Relaxed structures: amorphous SiO2/HfO2 with an oxide layer of 75% P and 25% Mg

Each slab has the added oxide between SiO2 below and HfO2 above. Learned potentials melted, quenched and relaxed it. DFT then relaxed only its middle, for up to 12 steps.

A slab (Hf24Mg2O113P6Si24), relaxed in r2SCAN:
169
Lattice="10.5 0 0 0 10.5 0 0 0 30" pbc="T T F"
O 2.502 4.258 5.155
O 5.231 5.897 5.377
O 10.445 3.09 5.573
Si 3.899 4.96 5.804
O 7.493 2.953 5.998
O 7.966 6.501 6.034
O 4.702 3.563 6.132
Si 1.437 3.488 6.168
Si 9.06 3.06 6.513
Si 6.396 6.218 6.521
O 0.376 6.528 6.546
O 2.119 2.193 6.832
O 3.147 6.063 6.777
Si 6.14 3.351 6.881
Si 9.309 6.097 6.916
O 9.16 4.525 7.158
O 5.918 7.503 7.377
O 9.197 1.808 7.547
O 1.319 4.409 7.528
O 6.425 4.864 7.458
Si 1.668 5.991 7.467
O 5.834 2.175 7.951
O 5.696 10.062 8.115
O 3.481 0.656 8.197
Si 2.323 1.757 8.384
O 9.209 6.753 8.365
Si 6.169 8.598 8.536
Si 5.029 0.92 8.615
O 7.749 8.847 8.727
O 0.892 1.212 8.906
O 1.892 6.64 8.947
Si 9.854 1.72 9.029
Si 8.84 7.863 9.435
O 2.944 2.779 9.504
O 9.674 3.079 9.916
O 5.4 8.124 9.879
O 10.111 8.768 9.906
O 9.184 0.6 9.967
O 5.002 1.244 10.184
Si 1.917 6.754 10.575
Si 3.989 2.411 10.737
O 8.395 6.996 10.737
O 2.846 8.107 10.789
Si 10.098 10.076 10.84
Si 4.428 8.158 11.16
O 1.063 0.106 11.261
O 2.713 5.553 11.35
O 0.45 6.761 11.283
Si 9.763 3.21 11.547
O 4.723 3.525 11.535
Si 9.461 6.363 11.809
O 3.114 1.632 11.942
O 9.432 4.738 11.942
O 0.744 2.693 11.982
O 4.774 9.548 11.999
O 6.916 0.383 12.169
Si 1.565 1.308 12.221
O 4.729 6.945 12.17
O 9.329 9.995 12.275
O 8.77 2.193 12.363
Si 3.512 6.002 12.719
Si 8.401 0.699 12.827
P 5.938 9.931 12.943
O 8.989 7.036 13.21
O 6.758 8.629 13.152
Mg 4.348 2.964 13.368
O 2.391 6.912 13.495
O 1.38 0.796 13.761
O 4.126 4.967 13.79
O 5.476 0.185 14.136
Si 7.701 7.575 14.052
O 6.075 3.219 14.372
O 8.307 0.577 14.464
O 6.782 6.365 14.506
O 3.239 2.128 14.787
P 1.887 1.543 15.074
Si 2.167 7.041 15.098
Mg 6.562 1.554 15.242
Hf 5.66 4.885 15.198
O 0.822 2.635 15.31
O 8.171 8.501 15.286
O 3.728 7.516 15.549
O 1.807 5.559 15.648
O 1.182 8.189 15.6
Si 8.375 10.013 15.831
O 1.874 0.514 16.205
O 4.35 4.194 16.548
Hf 0.635 4.255 16.516
O 7.106 0.101 16.628
O 9.929 6.086 16.65
O 4.694 9.679 16.594
O 9.734 10.068 16.646
O 9.088 3.584 16.709
P 4.131 8.302 16.854
O 6.792 2.587 16.951
O 6.989 5.071 17.064
Hf 1.04 9.419 17.184
P 7.728 3.702 17.392
O 5.26 7.379 17.387
O 2.222 3.425 17.554
P 3.738 3.439 17.715
O 2.885 8.364 17.729
O 4.284 2.007 17.867
Hf 5.613 0.481 18.08
P 10.047 6.292 18.139
O 0.36 4.968 18.531
O 0.351 7.569 18.48
Hf 6.801 6.924 18.574
O 7.898 3.648 18.915
O 8.715 6.317 18.865
O 7.439 8.75 18.915
O 4.142 4.247 18.968
O 4.623 9.803 19.24
O 0.89 9.938 19.184
O 6.82 1.03 19.7
O 0.965 2.29 19.913
O 5.597 6.722 20.106
Hf 0.703 4.218 20.498
O 3.023 6.882 20.454
Hf 7.835 9.857 20.514
Hf 0.981 7.894 20.578
Hf 0.553 0.625 20.721
O 9.09 1.071 20.747
Hf 7.712 2.738 20.69
Hf 4.311 5.137 20.714
O 0.274 6.162 20.72
Hf 4.285 8.5 20.655
O 9.754 9.135 21.144
O 9.397 3.783 21.219
O 6.042 3.957 21.174
O 2.584 4.246 21.239
O 2.459 9.338 21.237
O 6.118 9.227 21.299
O 0.802 2.573 22.857
O 4.3 2.573 22.857
O 7.802 2.575 22.856
O 0.803 7.823 22.858
O 4.301 7.823 22.86
O 7.805 7.824 22.859
O 7.806 10.35 23.05
O 0.808 5.1 23.053
O 4.307 5.099 23.053
O 7.807 5.102 23.05
O 0.806 10.349 23.052
O 4.306 10.349 23.053
Hf 2.556 3.985 23.343
Hf 6.057 3.986 23.34
Hf 9.557 3.987 23.34
Hf 2.555 9.235 23.344
Hf 6.056 9.237 23.342
Hf 9.556 9.236 23.343
Hf 0.806 1.322 24.441
Hf 4.307 1.322 24.441
Hf 7.807 1.323 24.439
Hf 0.808 6.571 24.443
Hf 4.308 6.57 24.443
Hf 7.808 6.571 24.442
O 2.553 2.615 24.816
O 6.054 2.616 24.812
O 9.553 2.616 24.812
O 2.553 7.865 24.818
O 6.054 7.866 24.814
O 9.556 7.866 24.816
O 2.557 0.174 24.867
O 6.058 0.175 24.866
O 9.556 0.174 24.866
O 2.559 5.423 24.868
O 6.059 5.425 24.866
O 9.557 5.425 24.866

A slab (Hf24Mg2O113P6Si24), relaxed in r2SCAN:
169
Lattice="10.5 0 0 0 10.5 0 0 0 30" pbc="T T F"
O 4.016 4.548 5.415
O 1.372 5.433 5.534
O 9.2 5.596 5.487
O 5.059 8.904 5.496
O 6.581 5.103 5.621
O 3.246 7.139 5.594
O 7.426 7.683 5.66
O 7.062 10.428 5.733
O 5.934 2.507 5.779
O 8.515 2.015 5.882
O 2.529 9.743 5.873
Si 2.9 5.617 6.002
O 0.161 3.307 6.055
Si 5.436 4.038 6.086
Si 7.759 6.128 6.069
O 0.315 0.647 6.185
Si 0.003 4.905 6.208
Si 3.629 8.592 6.166
Si 6.535 8.962 6.162
Si 7.073 1.446 6.312
Si 9.963 1.967 6.585
Si 1.467 10.311 6.958
O 2.956 5.472 7.628
O 5.168 4.098 7.702
O 7.894 6.068 7.68
O 0.84 8.974 7.676
O 10.377 5.223 7.807
O 3.792 8.636 7.802
O 6.391 8.9 7.801
O 7.075 1.338 7.931
O 2.117 0.875 8.032
O 9.82 1.981 8.205
O 5.305 6.587 8.161
Si 4.356 5.309 8.426
O 4.625 1.343 8.51
Si 5.158 8.145 8.543
Si 9.157 5.873 8.66
Si 3.347 0.718 9.011
O 9.688 7.356 9.116
Si 0.108 8.674 9.102
O 9.803 10.035 9.382
Si 6.691 1.592 9.482
Si 9.645 1.13 9.561
O 6.609 3.189 9.802
O 8.686 4.963 9.902
O 4.153 5.172 10.018
O 5.016 8.39 10.117
O 8.188 1.292 10.158
O 1.232 8.537 10.263
O 2.928 0.1 10.394
O 5.833 0.737 10.585
O 0.257 1.727 10.602
Si 7.547 4.14 10.717
Si 2.045 9.497 11.261
O 6.482 5.134 11.393
Si 4.874 5.258 11.488
Si 4.669 8.288 11.72
O 8.329 3.333 11.887
O 3.122 8.641 12.044
Si 0.772 1.451 12.106
Si 5.836 0.53 12.188
O 4.744 6.736 12.152
O 1.116 10.374 12.239
O 4.179 4.054 12.322
O 2.085 2.342 12.457
O 5.554 9.442 12.452
O 7.301 0.959 12.768
O 4.643 1.482 12.812
Si 8.38 2.14 12.959
Si 3.596 2.716 13.023
O 10.007 1.747 13.151
O 7.929 2.762 14.389
O 3.403 3.14 14.588
O 8.899 8.277 14.576
O 7.939 5.194 15.156
O 2.226 1.119 15.337
Mg 0.363 1.911 15.306
P 8.432 3.784 15.438
O 9.945 3.67 15.514
O 2.773 5.629 15.841
O 10.337 6.531 15.846
P 9.439 7.722 15.812
P 2.896 2.363 15.883
O 9.654 0.686 16.069
O 5.284 5.477 16.236
Mg 0.981 5.133 16.425
O 1.688 3.12 16.567
O 10.338 8.833 16.624
O 7.683 3.416 16.735
O 4.102 2.339 16.798
P 3.903 5.913 16.774
O 8.246 7.462 16.907
Hf 7.145 5.611 17.059
O 3.99 7.402 17.132
P 9.975 10.243 17.183
O 3.7 5.082 18.13
O 0.543 0.165 18.171
O 8.748 10.058 18.157
O 8.743 5.048 18.359
O 1.085 5.067 18.478
O 6.308 6.934 18.452
O 3.212 10.138 18.52
O 6.258 1.828 18.563
O 9.635 2.255 18.619
O 6.205 4.412 18.645
Hf 4.614 3.006 18.728
O 6.114 9.458 18.709
Hf 4.268 8.532 18.797
Hf 0.92 3.057 18.905
Hf 7.847 3.062 18.917
Hf 7.796 8.29 18.889
O 2.726 2.391 19.012
O 2.114 7.667 18.981
O 9.986 7.668 19.093
P 0.843 7.929 19.767
Hf 9.661 0.513 20.03
Hf 2.61 5.604 19.989
Hf 6.211 0.418 20.141
Hf 9.542 5.651 20.121
Hf 2.824 0.629 20.156
Hf 6 5.774 20.174
O 4.283 6.881 20.161
O 0.878 1.466 20.418
O 4.583 1.645 20.366
O 7.957 1.554 20.379
O 7.869 6.82 20.382
O 4.319 4.329 20.494
O 0.827 9.3 20.478
O 0.849 4.181 20.624
O 7.989 4.235 20.613
O 7.999 9.52 20.555
O 4.4 9.577 20.664
O 0.888 6.761 20.791
O 6.153 0.142 22.248
O 2.651 5.391 22.239
O 6.153 5.393 22.238
O 9.651 5.391 22.238
O 2.65 0.144 22.251
O 9.649 0.143 22.253
O 2.651 2.863 22.438
O 6.149 2.864 22.439
O 9.65 2.864 22.44
O 2.651 8.117 22.443
O 6.15 8.116 22.442
O 9.651 8.116 22.444
Hf 0.901 3.978 22.72
Hf 4.4 3.977 22.722
Hf 7.899 3.978 22.721
Hf 0.901 9.231 22.735
Hf 4.402 9.229 22.733
Hf 7.901 9.23 22.734
Hf 2.65 1.394 23.833
Hf 6.15 1.392 23.832
Hf 9.649 1.396 23.834
Hf 2.65 6.639 23.825
Hf 6.15 6.639 23.825
Hf 9.65 6.638 23.825
O 0.901 0.097 24.21
O 4.405 0.095 24.207
O 7.899 0.097 24.209
O 0.901 2.539 24.25
O 0.9 5.343 24.195
O 4.402 5.343 24.195
O 7.903 5.344 24.195
O 4.399 2.537 24.253
O 7.898 2.539 24.251
O 0.901 7.783 24.254
O 4.399 7.783 24.255
O 7.898 7.784 24.254

A slab (Hf24Mg2O113P6Si24), relaxed in r2SCAN:
169
Lattice="10.5 0 0 0 10.5 0 0 0 30" pbc="T T F"
O 6.726 3.791 5.309
O 4.233 2.712 5.379
O 1.91 1.123 5.768
O 9.252 4.657 5.805
Si 5.255 3.833 5.994
O 4.84 5.424 5.973
O 0.233 6.815 6.122
O 0.331 9.541 6.144
Si 3.357 1.663 6.295
Si 7.985 3.82 6.337
O 4.16 0.255 6.523
O 8.543 8.26 6.598
O 8.288 2.269 6.655
Si 10.364 5.351 6.76
Si 10.164 8.204 6.757
Si 1.011 0.326 6.87
O 1.026 4.237 6.903
O 6.202 9.382 6.997
O 4.175 7.852 7.129
Si 4.406 6.244 7.339
Si 4.647 9.438 7.376
O 10.489 1.35 7.575
O 2.946 2.609 7.576
O 5.408 3.419 7.591
O 7.623 4.59 7.727
O 3.037 5.492 7.729
Si 7.622 9.087 7.651
Si 8.918 1.454 7.894
Si 2.288 4.052 7.904
O 8.337 10.475 7.987
O 1.908 10.267 8.094
O 9.9 5.67 8.293
O 10.433 8.205 8.371
O 5.475 5.844 8.547
Si 6.268 4.406 8.58
O 4.267 9.809 8.917
O 7.386 8.302 9.036
O 8.599 2.178 9.291
Si 10.288 6.881 9.299
O 1.774 3.915 9.429
Si 2.702 9.928 9.464
O 6.526 3.954 10.057
O 1.16 6.389 10.054
O 9.268 7.473 10.424
O 2.78 8.588 10.399
O 1.905 0.397 10.52
Si 8.042 8.557 10.501
Si 8.557 1.298 10.736
Si 1.628 4.932 10.678
O 8.158 10.189 10.681
O 10.064 1.243 11.286
O 3.103 4.77 11.426
Si 7.103 3.787 11.56
Si 0.792 0.338 11.732
O 7.62 2.24 11.666
O 0.407 4.567 11.662
O 7.164 8.008 11.761
O 8.268 4.886 11.882
Si 3.282 8.553 11.937
O 4.646 7.719 12.109
O 0.316 9.281 12.124
O 3.694 2.292 12.338
Si 4.037 3.881 12.443
O 5.69 3.996 12.382
Si 9.752 5.207 12.648
O 3.574 10.032 12.569
Si 6.075 7.335 12.689
O 2.116 7.677 12.674
O 10.212 6.889 12.751
O 1.491 1.008 13.014
Si 3.102 1.006 13.148
P 0.648 8.058 13.103
O 6.215 6.334 13.827
O 3.838 4.538 13.911
O 9.758 4.61 14.059
O 8.266 10.008 14.367
O 0.691 8.467 14.527
O 3.496 1.217 14.675
O 9.517 1.662 14.951
Mg 5.778 4.584 14.964
O 2.487 6.299 15.114
Mg 10.439 3.334 15.238
P 2.911 4.855 15.236
O 1.842 3.818 15.276
P 8.803 0.413 15.399
O 5.777 2.572 15.437
O 7.423 4.56 15.851
P 3.519 0.733 16.176
O 4.067 4.642 16.245
O 5.067 0.343 16.35
O 2.631 10.05 16.292
O 7.501 0.931 16.369
Hf 1.792 7.932 16.415
P 6.123 1.571 16.486
O 9.631 10.254 16.543
O 9.627 3.877 16.911
P 8.352 4.787 16.984
O 3.276 1.923 17.065
O 0.568 6.709 17.135
O 8.564 6.269 17.225
O 3.41 7.588 17.342
O 5.939 2.091 17.946
Hf 4.178 3.565 18.207
O 0.888 8.851 18.343
O 7.863 4.18 18.353
O 5.82 8.225 18.533
Hf 9.985 10.428 18.523
O 0.628 1.675 18.566
O 2.889 5.048 18.596
O 5.511 5.077 18.575
Hf 9.819 7.084 18.66
Hf 4.457 6.806 18.796
O 8.578 1.322 18.994
Hf 9.709 3.2 19.064
O 10.43 5.108 19.078
O 8.75 8.914 19.055
O 3.309 2.788 19.75
O 8.186 6.614 19.925
Hf 7.004 8.425 20.016
O 3.028 10.336 19.984
Hf 1.935 1.493 20.142
Hf 6.948 1.732 20.106
Hf 6.986 5.01 20.1
Hf 1.623 5.271 20.097
Hf 1.91 8.752 20.144
O 3.002 7.054 20.181
O 5.747 3.301 20.541
O 0.493 7.038 20.497
O 0.427 10.327 20.538
O 6.28 10.375 20.499
O 0.699 3.318 20.59
O 8.33 3.352 20.55
O 5.731 6.75 20.625
O 1.702 1.606 22.224
O 6.952 1.608 22.223
O 1.7 5.096 22.225
O 6.951 5.098 22.225
O 1.698 8.597 22.221
O 6.948 8.602 22.22
O 4.425 1.598 22.424
O 9.673 1.6 22.418
O 4.422 5.096 22.424
O 9.673 5.099 22.421
O 4.42 8.594 22.418
O 9.671 8.6 22.412
Hf 0.289 3.349 22.708
Hf 5.539 3.348 22.711
Hf 0.285 6.849 22.704
Hf 5.534 6.846 22.707
Hf 0.286 10.35 22.703
Hf 5.534 10.346 22.705
Hf 2.95 1.596 23.811
Hf 8.2 1.598 23.807
Hf 2.949 5.093 23.813
Hf 8.2 5.099 23.81
Hf 2.948 8.592 23.808
Hf 8.2 8.598 23.803
O 1.655 3.349 24.186
O 4.098 3.344 24.237
O 9.348 3.347 24.231
O 6.906 3.351 24.187
O 1.652 6.846 24.18
O 4.093 6.846 24.235
O 6.904 6.853 24.178
O 9.345 6.852 24.229
O 1.652 10.35 24.177
O 4.093 10.341 24.231
O 9.345 10.346 24.229
O 6.903 10.352 24.177

A slab (Hf24Mg2O113P6Si24), relaxed in r2SCAN:
169
Lattice="10.5 0 0 0 10.5 0 0 0 30" pbc="T T F"
O 2.177 1.953 5.064
O 4.917 3.121 5.326
O 10.025 1.533 5.482
O 7.594 2.522 5.578
O 1.139 9.95 5.584
O 7.888 10.375 5.711
Si 1.027 1.058 5.842
Si 3.613 2.255 5.837
O 4.228 0.771 6.011
Si 8.544 1.323 6.127
O 7.317 7.693 6.108
Si 6.32 3.353 6.163
O 6.665 4.953 6.17
O 0.892 7.412 6.323
O 9.104 5.886 6.444
O 3.289 8.769 6.462
Si 1.653 8.799 6.631
O 0.946 4.78 6.665
Si 7.343 9.203 6.711
Si 7.544 6.204 6.751
Si 0.102 6.146 6.973
Si 4.272 9.977 6.981
O 3.107 3.1 7.137
O 5.803 9.532 7.103
O 1.308 1.248 7.448
O 6.145 2.661 7.641
Si 2.081 4.221 7.672
O 8.712 1.345 7.771
O 3.034 5.487 8.028
O 8.376 9.32 7.991
O 1.35 9.315 8.173
O 7.179 6.339 8.33
O 3.615 0.023 8.366
Si 2.012 0.276 8.559
O 10.498 6.438 8.552
Si 8.544 0.18 8.895
O 1.441 3.575 8.988
Si 6.685 3.576 9.051
O 8.315 4.323 9.116
O 5.354 4.543 9.147
Si 3.989 5.433 9.334
O 4.662 6.89 9.472
O 7.041 0.384 9.553
Si 9.527 5.485 9.585
Si 6.274 6.882 9.583
O 6.694 8.385 9.715
O 1.705 0.788 10.034
O 9.506 0.141 10.21
O 6.63 2.848 10.478
Si 1.556 4.192 10.482
O 2.984 4.998 10.545
O 8.845 6.685 10.492
O 0.149 4.947 10.626
Si 6.526 9.712 10.559
O 6.583 6.143 11.056
O 5.017 9.78 11.093
Si 2.135 1.503 11.409
O 3.727 1.522 11.523
O 1.567 2.997 11.543
P 7.996 6.215 11.731
Si 8.858 0.209 11.751
O 7.624 9.672 11.757
O 8.436 1.76 12.019
Si 6.931 2.386 11.999
Si 4.65 0.393 12.22
O 8.52 4.892 12.221
O 6.031 1.145 12.499
O 1.602 0.692 12.678
O 8.114 7.16 12.913
O 9.79 10.253 13.002
O 6.505 3.491 13.097
O 3.995 10.216 13.498
O 0.674 6.877 13.739
Si 0.464 0.537 13.768
O 2.962 5.692 13.963
Hf 9.243 5.802 14.169
O 0.056 4.317 14.301
O 10.434 1.922 14.372
P 1.966 6.723 14.515
Si 6.719 3.516 14.704
O 2.702 8.061 14.76
O 7.769 4.674 15.026
O 7.387 2.045 15.148
O 1.177 10.338 15.073
P 0.429 3.157 15.213
O 1.963 3.132 15.359
Hf 3.783 9.712 15.379
O 5.276 3.562 15.519
O 5.456 0.522 15.579
Hf 3.42 4.601 15.722
O 9.418 6.808 15.809
O 1.662 6.041 15.942
O 7.843 10.179 15.903
P 6.878 0.825 16.011
O 4.68 6.222 16.101
O 5.085 8.636 16.375
O 10.2 3.155 16.517
Mg 8.559 8.487 16.48
O 6.998 7.075 16.6
P 1.019 10.002 16.636
O 0.121 8.79 16.709
P 5.484 7.247 16.827
O 2.484 9.757 16.991
O 0.48 0.658 17.44
Hf 0.152 6.602 17.444
O 6.904 1.426 17.47
O 3.949 1.492 17.644
O 3.703 4.251 17.606
Hf 5.198 3.021 17.761
Mg 8.798 3.322 17.856
O 6.932 4.169 17.997
O 9.435 5.166 18.204
O 1.768 7.215 18.305
O 8.94 7.656 18.325
Hf 7.604 5.99 18.405
O 5.443 7.155 18.383
O 5.436 10.108 19.115
O 8.854 10.217 19.1
Hf 3.741 0.819 19.464
Hf 0.05 0.871 19.506
O 8.985 2.264 19.548
Hf 7.13 0.558 19.585
O 5.41 2.252 19.677
O 1.89 1.788 19.769
Hf 1.923 7.9 20.102
O 0.446 9.431 20.146
O 3.385 9.352 20.111
Hf 5.218 8.276 20.157
Hf 9.086 8.384 20.216
O 7.294 6.486 20.282
O 0.102 6.799 20.411
O 3.698 6.779 20.435
O 7.148 9.129 20.531
O 0.204 3.962 21.242
O 3.663 3.972 21.238
O 7.179 3.948 21.281
O 7.199 1.384 21.446
O 0.029 1.425 21.499
O 3.77 1.446 21.49
Hf 1.938 2.967 21.65
Hf 5.414 3.022 21.711
Hf 8.945 3.008 21.673
O 1.912 7.429 22.091
O 5.414 7.428 22.085
O 8.926 7.425 22.09
Hf 0.184 5.892 22.289
Hf 3.684 5.895 22.288
Hf 7.189 5.893 22.288
O 1.933 4.906 22.786
O 5.434 4.909 22.785
O 8.932 4.902 22.795
O 1.917 10 22.767
O 5.422 10.001 22.756
O 8.917 9.996 22.77
Hf 0.163 0.598 23.315
Hf 3.664 0.601 23.305
Hf 7.165 0.6 23.316
O 1.923 1.936 23.47
O 5.421 1.936 23.472
O 8.924 1.932 23.488
Hf 1.92 8.332 23.896
Hf 5.42 8.337 23.891
Hf 8.923 8.328 23.898
O 0.174 7.077 24.035
O 3.673 7.081 24.029
O 7.174 7.083 24.026
O 0.169 9.518 24.616
O 3.676 9.523 24.608
O 7.163 9.521 24.616

A slab (Hf24Mg2O113P6Si24), relaxed in r2SCAN:
169
Lattice="10.5 0 0 0 10.5 0 0 0 30" pbc="T T F"
O 7.251 0.693 5.41
O 0.292 7.362 5.44
O 4.544 0.043 5.493
O 9.718 9.804 5.525
O 3.735 7.748 5.635
O 1.915 9.595 5.565
O 5.562 2.706 5.883
O 0.119 4.393 5.858
Si 5.759 1.071 6.047
Si 0.486 8.895 6.01
Si 3.477 9.357 6.015
Si 8.717 0.44 6.141
O 9.642 1.796 6.14
O 4.323 5.068 6.14
Si 0.344 5.976 6.337
Si 3.5 6.407 6.597
Si 5.507 4.121 6.755
O 1.92 6.02 6.814
Si 10.071 3.192 6.852
O 6.832 5.11 6.887
O 9.479 6.137 7.266
O 5.866 0.78 7.643
O 8.721 3.647 7.617
O 0.529 8.757 7.644
O 3.595 9.379 7.644
O 8.28 10.356 7.613
Si 8.234 5.179 7.754
O 4.152 6.838 8.024
O 6.113 8.684 8.029
O 0.654 3.058 8.068
O 5.189 3.599 8.263
Si 6.819 10.139 8.296
Si 4.563 8.34 8.448
O 0.574 0.648 8.64
Si 0.458 9.596 9.016
O 7.882 5.79 9.223
Si 0.502 2.109 9.389
Si 4.836 3.515 9.854
O 9.712 9.05 9.853
O 7.017 10.157 9.864
O 4.132 2.077 9.96
O 4.359 8.443 10.015
O 1.509 8.636 10.048
O 10.267 6.471 10.203
O 9.67 2.38 10.284
O 1.678 2.155 10.45
O 3.859 4.747 10.433
Si 8.72 6.049 10.604
Si 0.105 7.947 10.716
O 2.945 10.331 10.737
Si 3.026 1.399 10.917
O 6.079 3.476 10.912
O 2.659 6.86 11.042
Si 3.067 8.657 10.968
O 8.734 4.622 11.286
Si 6.873 10.079 11.455
P 3.121 5.511 11.606
O 8.232 7.247 11.59
O 6.117 0.965 11.742
Si 9.257 3.172 11.658
O 1.826 4.628 11.835
O 5.921 8.967 12.141
O 8.316 9.845 12.112
Si 6.448 2.478 12.156
O 10.493 8.37 12.238
O 8.031 2.502 12.446
O 3.275 1.768 12.459
Si 8.885 8.402 12.645
O 3.388 8.673 12.575
O 0.014 3.281 12.697
O 3.849 5.572 12.905
P 0.779 4.606 13.099
O 10.464 5.818 13.088
Si 4.793 9.042 13.293
O 5.513 2.628 13.482
Si 4.282 1.571 13.699
O 4.705 0.027 13.958
O 8.698 8.292 14.177
O 1.552 4.31 14.388
O 5.157 8.005 14.461
Mg 3.22 5.39 14.873
O 3.432 2.058 14.979
O 7.172 6.78 15.497
O 4.911 5.803 15.592
P 5.709 7.06 15.622
O 1.724 0.376 15.842
Hf 9.064 7.547 16.009
O 9.952 5.842 16.134
O 0.133 8.994 16.066
P 2.76 1.522 16.294
O 2.285 5.869 16.551
Hf 0.685 4.427 16.698
O 2.059 2.726 16.828
O 5.442 7.938 16.883
P 1.199 9.694 16.863
O 3.801 0.811 17.099
O 2.445 8.775 17.102
O 9.762 3.17 17.177
Mg 4.294 9.478 17.402
O 8.175 8.09 17.683
O 0.746 10.442 18.097
Hf 2.225 6.777 18.289
O 0.445 7.547 18.405
O 1.105 5.003 18.641
O 8.31 0.616 18.686
O 4.265 6.456 18.834
Hf 9.334 2.31 18.858
O 7.637 5.999 18.891
Hf 6.18 7.491 18.942
O 7.22 2.953 19.134
O 4.779 1.866 19.236
O 5.157 9.331 19.155
Hf 9.269 7.599 19.387
O 0.767 2.229 19.532
P 5.994 2.444 19.907
O 2.562 9.495 19.884
O 7.446 8.463 20.147
Hf 0.934 0.242 20.233
O 9.432 3.845 20.239
O 9.896 9.267 20.328
Hf 4.101 0.069 20.388
O 2.947 3.717 20.399
Hf 8.117 10.308 20.428
Hf 1.068 4.169 20.473
Hf 7.767 4.912 20.494
Hf 4.137 5.258 20.507
O 5.76 3.724 20.757
O 2.408 6.241 20.794
O 6.346 1.214 20.871
O 5.984 6.349 20.863
O 9.333 6.314 20.927
O 2.574 1.196 21.029
O 9.526 1.188 20.973
O 0.79 5.188 22.567
O 4.29 5.186 22.566
O 7.787 5.188 22.569
O 0.792 10.439 22.565
O 4.288 10.435 22.566
O 7.787 10.438 22.563
O 0.79 2.465 22.76
O 4.289 2.462 22.761
O 7.789 2.464 22.76
O 0.788 7.713 22.759
O 4.289 7.71 22.76
O 7.788 7.713 22.76
Hf 9.539 1.35 23.047
Hf 2.538 6.597 23.049
Hf 2.538 1.348 23.052
Hf 6.038 1.347 23.051
Hf 6.038 6.597 23.051
Hf 9.538 6.599 23.052
Hf 4.29 3.932 24.149
Hf 0.79 9.183 24.147
Hf 4.289 9.181 24.15
Hf 7.789 9.184 24.147
Hf 0.79 3.933 24.151
Hf 7.789 3.933 24.151
O 2.54 5.224 24.522
O 6.037 5.224 24.523
O 9.539 5.227 24.524
O 2.538 10.474 24.523
O 6.039 10.474 24.522
O 9.538 10.476 24.517
O 2.539 2.783 24.578
O 6.04 2.783 24.577
O 9.539 2.785 24.575
O 2.538 8.033 24.574
O 6.039 8.033 24.576
O 9.539 8.036 24.575
